Relaxed point defects in HfZr3O8 (I-42m)

Each is one defect in a periodic cell, named by the atoms that it adds and removes. Nearby atoms may have rearranged, and its site needn't be the most stable one. Unless it was free, the lattice is the bulk crystal's, which may come from another functional.

One interstitial O atom (Hf5O41Zr15, charge -2), loosely relaxed in r2SCAN:
61
Lattice="7.6267 2.5422 -5.2219 -2.5422 7.6267 -5.2219 7.6267 2.5422 5.2219" pbc="T T T"
O 6.214 8.816 -8.912
Zr 7.511 10.163 -7.988
Zr 5.079 7.523 -7.707
O 6.469 6.276 -6.788
O 3.891 8.972 -6.808
O 8.786 8.975 -6.789
O 6.364 8.814 -6.289
O 1.417 8.873 -6.261
O 4.161 6.605 -5.916
Zr 5.247 5.02 -5.3
Hf 7.632 7.622 -5.254
Zr 10.008 10.233 -5.302
Hf 2.605 7.616 -5.076
Hf 12.61 12.575 -5.096
O 1.168 6.373 -4.234
O 6.292 6.447 -4.162
O 8.96 8.812 -4.161
O 3.865 9.024 -4.152
O 3.957 3.889 -4.122
O 11.287 11.375 -4.122
O 8.89 6.03 -3.822
O 6.354 9.239 -3.81
O 6.475 3.82 -3.704
O 1.405 3.905 -3.702
O 1.381 8.807 -3.623
O 3.674 6.601 -3.374
O 11.576 8.659 -3.374
Zr 9.979 7.415 -2.71
Zr 5.278 7.84 -2.708
Zr 5.086 2.542 -2.561
Zr 2.552 5.186 -2.49
Zr 7.427 5.293 -2.5
Zr 7.83 9.963 -2.495
O 7.625 7.63 -2.379
O 8.627 3.662 -1.893
O 3.731 3.732 -1.59
O 5.895 6.256 -1.459
O 11.473 6.457 -1.491
O 3.782 8.794 -1.49
O 9.364 8.99 -1.456
O 1.265 3.897 -1.079
O 11.308 3.917 -1.083
O 8.925 6.191 -1.075
O 14.115 6.251 -1.077
O 6.332 9.064 -1.066
O 6.2 3.828 -1.031
O 3.467 6.107 -0.697
Zr 2.519 2.493 -0.148
Zr 7.653 2.592 -0.147
Zr 7.631 7.626 -0.135
Hf 5.025 5.098 0.147
Hf 10.273 5.22 0.122
O 1.489 0.964 0.704
O 8.672 4.132 0.698
O 6.454 6.35 0.989
O 3.757 3.697 1.067
O 11.312 3.811 1.514
O 6.239 3.917 1.607
Zr 7.746 5.095 2.455
Zr 5.086 2.543 2.592
O 9.166 3.965 3.328

One interstitial O atom (Hf5O41Zr15), loosely relaxed in r2SCAN:
61
Lattice="7.6267 2.5422 -5.2219 -2.5422 7.6267 -5.2219 7.6267 2.5422 5.2219" pbc="T T T"
Zr 7.536 10.103 -7.865
Zr 5.006 7.646 -7.746
O 6.268 6.295 -6.859
O 8.649 8.781 -6.827
O 3.738 8.948 -6.74
O 6.232 8.835 -6.257
O 3.774 6.408 -6.19
O 1.227 8.86 -6.178
Zr 5.07 5.082 -5.233
Hf 7.631 7.688 -5.223
Hf 12.697 12.688 -5.217
Hf 2.501 7.624 -5.14
Zr 10.092 10.348 -5.087
O 6.27 6.455 -4.289
O 8.864 3.771 -4.18
O 1.262 6.287 -4.207
O 3.827 8.878 -4.153
O 8.888 8.933 -4.169
O 3.78 3.829 -4.134
O 11.426 11.501 -4.093
O -1.315 6.267 -3.692
O 8.854 6.381 -3.709
O 6.394 8.976 -3.711
O 6.309 3.889 -3.627
O 3.752 6.381 -3.551
O 1.31 8.75 -3.568
O 11.503 8.813 -3.594
Zr 5.148 7.678 -2.712
Zr 2.447 5.073 -2.644
Zr 7.653 5.086 -2.616
Zr 10.139 7.588 -2.571
Zr 7.626 10.167 -2.555
Zr 5.062 2.641 -2.546
O 6.734 6.667 -1.803
O 1.266 1.301 -1.574
O 8.854 3.764 -1.57
O 8.892 8.891 -1.563
O 3.75 3.79 -1.483
O 11.503 6.401 -1.522
O 3.762 8.81 -1.488
O 1.171 3.793 -1.056
O 6.335 8.991 -1.053
O 6.323 3.908 -1.016
O 11.383 3.858 -0.977
O 9.021 6.344 -1.037
O 14.002 6.309 -0.999
O 4.654 6.419 -1.029
O 3.211 6.138 -0.88
Zr 7.581 7.586 -0.06
Zr 2.445 2.54 -0.045
Zr 7.606 2.553 -0.002
Hf 10.131 5.117 0.084
Hf 5.044 4.886 0.252
O 6.453 6.198 0.947
O 8.85 3.844 1.028
O 3.733 3.662 1.161
O 6.272 3.756 1.609
O 11.423 3.856 1.628
O 8.903 6.293 1.552
Zr 7.583 5.082 2.593
Zr 5.031 2.457 2.695

One interstitial O atom (Hf5O41Zr15, charge +2), loosely relaxed in r2SCAN:
61
Lattice="7.6267 2.5422 -5.2219 -2.5422 7.6267 -5.2219 7.6267 2.5422 5.2219" pbc="T T T"
O 6.231 9.002 -8.904
Zr 5.085 7.631 -7.787
Zr 7.688 10.045 -7.797
O 3.832 8.926 -6.756
O 6.356 6.375 -6.676
O 8.912 8.84 -6.661
O 1.325 8.861 -6.296
O 6.375 8.85 -6.285
O 3.834 6.393 -6.2
Zr 4.905 10.011 -5.282
Zr 5.164 5.141 -5.248
Hf 7.654 7.636 -5.169
Zr 10.099 10.135 -5.25
Hf 12.515 12.529 -5.245
Hf 2.467 7.542 -5.121
O 3.961 3.908 -4.093
O 1.198 6.267 -4.052
O 6.331 6.387 -4.063
O 3.774 8.833 -4.115
O 8.889 8.956 -4.081
O 11.305 11.382 -4.111
O 6.515 3.741 -3.688
O 8.807 6.502 -3.677
O 1.37 8.759 -3.685
O 6.322 8.978 -3.704
O 3.73 6.407 -3.592
O 11.497 8.826 -3.603
O 9.113 4.038 -3.491
Zr 5.096 2.557 -2.628
Zr 2.541 5.049 -2.581
Zr 7.522 5.199 -2.57
Zr 10.16 7.618 -2.588
Zr 5.08 7.675 -2.622
Zr 7.724 10.106 -2.575
O 3.78 3.776 -1.523
O 11.448 6.359 -1.499
O 3.803 8.89 -1.499
O 8.815 3.753 -1.405
O 6.294 6.403 -1.443
O 8.939 8.866 -1.423
O 1.245 3.814 -1.052
O 6.261 3.846 -1.08
O 11.416 3.82 -1.102
O 8.893 6.328 -1.079
O 13.991 6.342 -1.081
O 6.352 8.92 -1.07
O 3.795 6.312 -0.976
Zr 2.688 2.643 -0.102
Hf 10.388 5.287 0.004
Zr 7.604 7.607 -0.034
O 8.911 3.844 0.091
Hf 5.108 5.135 0.063
O 1.275 1.226 0.315
O 3.874 3.78 1.112
O 6.387 6.374 1.136
O 6.447 3.77 1.51
O 11.276 3.942 1.512
O 9.028 6.209 1.513
Zr 5.086 2.523 2.573
Zr 7.569 5.158 2.63
O 8.932 3.836 3.144

One interstitial O atom (Hf5O41Zr15, charge +4), loosely relaxed in r2SCAN:
61
Lattice="7.6267 2.5422 -5.2219 -2.5422 7.6267 -5.2219 7.6267 2.5422 5.2219" pbc="T T T"
Zr 5.134 7.735 -7.931
Zr 7.738 10.168 -7.816
O 6.51 6.542 -6.988
O 3.845 8.958 -6.812
O 1.289 8.857 -6.381
O 6.39 8.998 -6.388
O 8.976 11.355 -6.378
O 3.91 6.4 -6.336
Hf 7.536 7.627 -5.374
Zr 5 4.997 -5.163
Hf 2.53 7.6 -5.248
Zr 10.206 10.037 -5.223
O 6.532 6.113 -4.392
O 11.469 11.374 -4.26
O 8.751 3.978 -4.222
O 3.784 8.905 -4.198
O 1.294 6.448 -4.084
O 8.963 8.689 -4.143
O 3.733 3.727 -4.035
O 6.237 3.62 -3.81
O -1.27 6.518 -3.783
O 6.312 8.882 -3.842
O 11.517 8.927 -3.764
O 8.884 11.301 -3.789
O 3.854 6.339 -3.747
O 1.182 3.912 -3.59
Zr 7.497 4.753 -2.726
Zr 4.925 7.791 -2.712
Zr 4.993 2.428 -2.632
O 8.842 6.39 -2.585
O 7.684 7.288 -2.631
Zr 7.574 10.06 -2.64
Zr 2.669 5.096 -2.533
Zr 10.38 7.84 -2.532
O 6.668 6.581 -1.81
O 3.796 9.01 -1.603
O 8.989 3.922 -1.534
O 1.331 6.329 -1.515
O 3.871 3.782 -1.447
O 11.306 6.295 -1.422
O 8.982 8.945 -1.424
O 3.991 6.364 -1.165
O 13.942 6.442 -1.158
O 6.281 8.975 -1.187
O 6.377 3.963 -1.136
O 1.327 3.837 -0.976
Zr 2.573 2.454 -0.109
Zr 7.621 2.566 -0.056
Hf 15.157 5.134 -0.087
Hf 10.32 4.84 0.022
Hf 4.99 4.993 0.095
Zr 7.481 7.891 0.065
O 8.939 6.393 0.154
O 6.278 6.436 0.825
O 8.857 3.825 1.084
O 3.604 3.878 1.152
O 3.77 1.324 1.443
O 6.212 3.851 1.474
Zr 4.958 2.571 2.588
Zr 7.542 4.987 2.609
O 8.9 3.804 3.642

One interstitial O atom (Hf5O41Zr15, charge +1, atomic moments summing to 0.9 μB), loosely relaxed in r2SCAN:
61
Lattice="7.6267 2.5422 -5.2219 -2.5422 7.6267 -5.2219 7.6267 2.5422 5.2219" pbc="T T T"
O 6.249 9.013 -8.899
Zr 5.075 7.637 -7.801
Zr 7.653 10.111 -7.764
O 3.865 8.944 -6.771
O 6.37 6.384 -6.714
O 8.921 8.861 -6.718
O 1.355 8.884 -6.298
O 6.404 8.884 -6.268
O 3.829 6.384 -6.219
Zr 5.042 10.125 -5.281
Zr 10.103 10.115 -5.257
Hf 12.499 12.509 -5.259
Zr 5.099 5.079 -5.249
Hf 7.616 7.572 -5.155
Hf 2.521 7.601 -5.132
O 3.877 3.83 -4.155
O 3.846 8.888 -4.166
O 1.218 6.339 -4.117
O 6.301 6.311 -4.115
O 8.886 8.927 -4.142
O 11.351 11.333 -4.126
O 6.499 3.698 -3.678
O 1.401 8.789 -3.666
O 6.388 8.845 -3.69
O 9.122 4.061 -3.627
O 3.737 6.398 -3.624
O 8.745 6.52 -3.609
O 11.492 8.82 -3.608
Zr 7.713 10.076 -2.651
Zr 5.1 2.519 -2.634
Zr 2.532 5.072 -2.595
Zr 5.079 7.632 -2.63
Zr 10.154 7.602 -2.585
Zr 7.555 5.122 -2.522
O 3.823 3.799 -1.55
O 8.882 3.812 -1.466
O 11.409 6.322 -1.532
O 6.306 6.402 -1.48
O 3.796 8.882 -1.527
O 8.927 8.889 -1.485
O 11.413 3.804 -1.056
O 13.981 6.326 -1.082
O 6.335 8.94 -1.089
O 1.278 3.825 -1.032
O 6.324 3.871 -1.045
O 3.808 6.32 -1
O 8.878 6.347 -1.016
Zr 2.701 2.631 -0.133
Hf 10.223 5.136 0.011
Zr 7.613 7.666 -0.022
Hf 5.098 5.131 0.059
O 1.265 1.207 0.185
O 8.89 3.819 0.877
O 3.813 3.805 1.087
O 6.367 6.404 1.093
O 6.318 3.852 1.537
O 11.388 3.865 1.532
O 8.949 6.329 1.549
Zr 5.07 2.543 2.584
Zr 7.557 5.171 2.57
O 8.979 3.887 3.192

One interstitial O atom (Hf5O41Zr15, charge +3, atomic moments summing to 0.9 μB), loosely relaxed in r2SCAN:
61
Lattice="7.6267 2.5422 -5.2219 -2.5422 7.6267 -5.2219 7.6267 2.5422 5.2219" pbc="T T T"
O 6.237 8.982 -8.897
Zr 5.069 7.622 -7.802
Zr 7.654 9.963 -7.705
O 6.344 6.379 -6.666
O 3.847 8.912 -6.726
O 8.954 8.817 -6.65
O 1.331 8.864 -6.306
O 6.407 8.861 -6.269
O 8.875 11.427 -6.318
O 3.819 6.383 -6.229
Zr 5.158 5.164 -5.224
Hf 2.468 7.511 -5.193
Hf 7.659 7.59 -5.185
Zr 4.871 10.003 -5.237
Zr 10.092 10.125 -5.222
Hf 12.515 12.524 -5.24
O 3.998 3.873 -4.089
O 3.602 8.86 -4.081
O 8.844 8.917 -4.077
O 11.308 11.386 -4.094
O 1.21 6.324 -4.041
O 6.363 6.387 -4.045
O 6.579 3.725 -3.664
O 8.877 6.417 -3.719
O 6.218 9.005 -3.692
O 3.769 6.387 -3.649
O 11.461 8.857 -3.628
O 9.145 3.94 -3.541
Zr 5.114 2.546 -2.625
Zr 2.566 5.053 -2.605
Zr 7.549 5.218 -2.55
Zr 10.157 7.609 -2.608
Zr 5.055 7.657 -2.587
Zr 7.689 10.094 -2.584
O 3.797 3.797 -1.528
O 11.433 6.368 -1.484
O 3.801 8.907 -1.478
O 8.817 3.746 -1.415
O 6.316 6.406 -1.448
O 8.926 8.856 -1.432
O 1.244 3.811 -1.085
O 6.265 3.842 -1.066
O 8.89 6.322 -1.097
O 13.981 6.346 -1.066
O 6.352 8.915 -1.061
O 3.828 6.349 -1.009
Zr 2.729 2.689 -0.123
Hf 5.122 5.151 0.045
Hf 10.395 5.268 0.008
Zr 7.619 7.616 -0.024
O 8.895 3.839 0.068
O 1.298 1.237 0.284
O 3.906 3.825 1.112
O 6.384 6.377 1.14
O 3.754 1.267 1.537
O 6.476 3.773 1.524
O 11.283 3.914 1.508
O 9.034 6.242 1.487
Zr 5.117 2.595 2.625
Zr 7.586 5.181 2.631
O 8.933 3.848 3.13

One interstitial O atom (Hf12O97Zr36, charge -1, atomic moments summing to 0.9 μB), relaxed in r2SCAN:
145
Lattice="-7.6267 -7.6267 -5.2219 7.6267 -7.6267 -5.2219 5.0844 -5.0844 10.4438" pbc="T T T"
O 1.196 -13.965 -9.46
Zr 0.006 -12.707 -7.85
O 1.129 -14.097 -6.848
O 3.731 -11.47 -6.799
O -1.18 -11.371 -6.823
O 3.655 -14.047 -6.233
O 1.269 -11.526 -6.228
O -3.639 -11.37 -6.2
Zr -5.066 -10.154 -5.263
Hf 2.545 -17.793 -5.217
Zr -0.027 -15.214 -5.229
Hf 2.594 -12.662 -5.179
Zr 0.015 -10.193 -5.239
Zr 5.169 -10.249 -5.216
Hf -2.556 -7.654 -5.23
Hf 2.602 -7.687 -5.23
Hf 7.582 -7.657 -5.201
O 3.791 -16.542 -4.19
O 1.283 -13.945 -4.223
O -1.207 -11.503 -4.207
O -3.788 -8.903 -4.183
O 1.289 -8.878 -4.2
O -1.321 -6.372 -4.234
O 3.775 -6.345 -4.209
O 3.823 -11.405 -4.128
O 6.305 -8.857 -4.141
O -1.245 -8.966 -3.658
O -3.912 -6.382 -3.674
O 1.223 -6.322 -3.655
O 1.263 -16.5 -3.644
O 3.821 -13.958 -3.644
O -3.722 -11.49 -3.61
O 1.302 -11.422 -3.628
O 3.774 -8.854 -3.624
O 6.291 -6.322 -3.628
O 6.42 -11.488 -3.507
Zr -0.016 -7.632 -2.665
Zr 2.534 -5.068 -2.671
Zr 2.537 -15.244 -2.63
Zr 0.011 -12.712 -2.63
Zr -2.524 -10.174 -2.579
Zr 2.522 -10.12 -2.587
Zr -5.119 -7.648 -2.601
Zr 5.049 -7.59 -2.586
Zr -2.602 -5.17 -2.611
Zr 5.039 -12.695 -2.543
Zr 7.622 -10.115 -2.538
O -1.552 -6.75 -1.733
O 1.619 -3.573 -1.712
O 3.821 -16.467 -1.578
O 1.301 -13.958 -1.579
O 6.381 -13.914 -1.556
O -1.354 -11.581 -1.605
O -3.877 -8.959 -1.573
O 1.244 -8.831 -1.553
O 3.706 -6.345 -1.564
O 3.776 -11.403 -1.541
O 6.319 -8.862 -1.548
O 3.903 -18.985 -0.999
O 1.257 -16.508 -1.034
O 3.853 -13.936 -1.015
O 1.224 -11.403 -1.017
O 6.306 -11.381 -0.95
O -1.349 -9.099 -0.968
O 8.857 -8.954 -1.006
O 3.777 -8.871 -0.981
O 6.264 -6.327 -1.013
O 1.113 -6.228 -1.035
O -1.844 -4.605 -0.66
O -0.484 -3.168 -0.626
Zr 2.552 -17.78 0.008
Hf 0.037 -15.241 0.019
Hf 5.08 -15.219 0.015
Zr 2.542 -12.669 0.009
Zr 7.606 -12.675 0
Hf 5.042 -10.114 0.043
Zr -2.547 -7.643 -0.028
Zr 2.459 -7.538 -0.018
Hf 0.012 -10.158 0.07
Hf 5.071 -5.074 0.067
Hf -0.002 -5.051 0.233
O 3.854 -16.506 1.014
O 1.296 -13.98 1.021
O 6.363 -13.993 1.034
O -1.238 -11.458 1.011
O 3.846 -11.436 1.042
O 8.922 -11.419 1.035
O 1.257 -8.865 1.039
O 6.354 -8.917 1.035
O 3.802 -6.356 1.029
O -1.232 -6.464 1.066
O 1.418 -3.847 1.076
O -1.21 -13.946 1.545
O 1.319 -16.521 1.565
O 6.397 -16.537 1.576
O 3.844 -13.98 1.578
O 8.923 -13.986 1.561
O -3.783 -11.457 1.577
O 6.398 -11.468 1.612
O 1.304 -11.409 1.577
O -1.255 -8.941 1.602
O 3.83 -8.913 1.628
O 6.37 -6.393 1.584
O 1.258 -6.334 1.591
O 1.229 -1.272 1.558
Zr 7.653 -15.265 2.595
Zr 2.57 -15.248 2.626
Zr 0.016 -12.674 2.617
Zr 5.117 -12.725 2.629
Zr 10.177 -12.704 2.594
Zr -2.56 -10.16 2.628
Zr 7.646 -10.177 2.615
Zr -0.033 -7.63 2.633
Zr 5.104 -7.648 2.639
Zr 2.563 -5.058 2.638
Zr 2.563 -10.162 2.659
O 1.327 -13.933 3.641
O 3.884 -11.405 3.634
O -1.162 -11.306 3.608
O 6.318 -8.983 3.634
O 3.825 -6.375 3.648
O 6.398 -14.025 3.657
O 8.946 -11.44 3.656
O 1.279 -8.881 3.656
O 1.225 -3.83 3.663
O 8.964 -14.006 4.202
O 3.85 -13.935 4.204
O -1.193 -13.819 4.202
O 6.409 -11.502 4.22
O 1.34 -11.42 4.202
O -1.26 -8.807 4.217
O 6.374 -6.445 4.192
O 1.285 -6.346 4.201
O 3.752 -3.85 4.226
O 3.795 -8.892 4.315
Zr -0.011 -10.17 5.217
Zr 5.12 -10.212 5.221
Hf 2.51 -7.591 5.213
Zr 5.113 -5.113 5.205
O 6.381 -8.873 6.203
O 3.846 -6.431 6.245
O 1.346 -8.914 6.255
O 3.902 -8.984 7.101
Zr 5.164 -7.565 7.84
O 3.887 -6.203 8.841
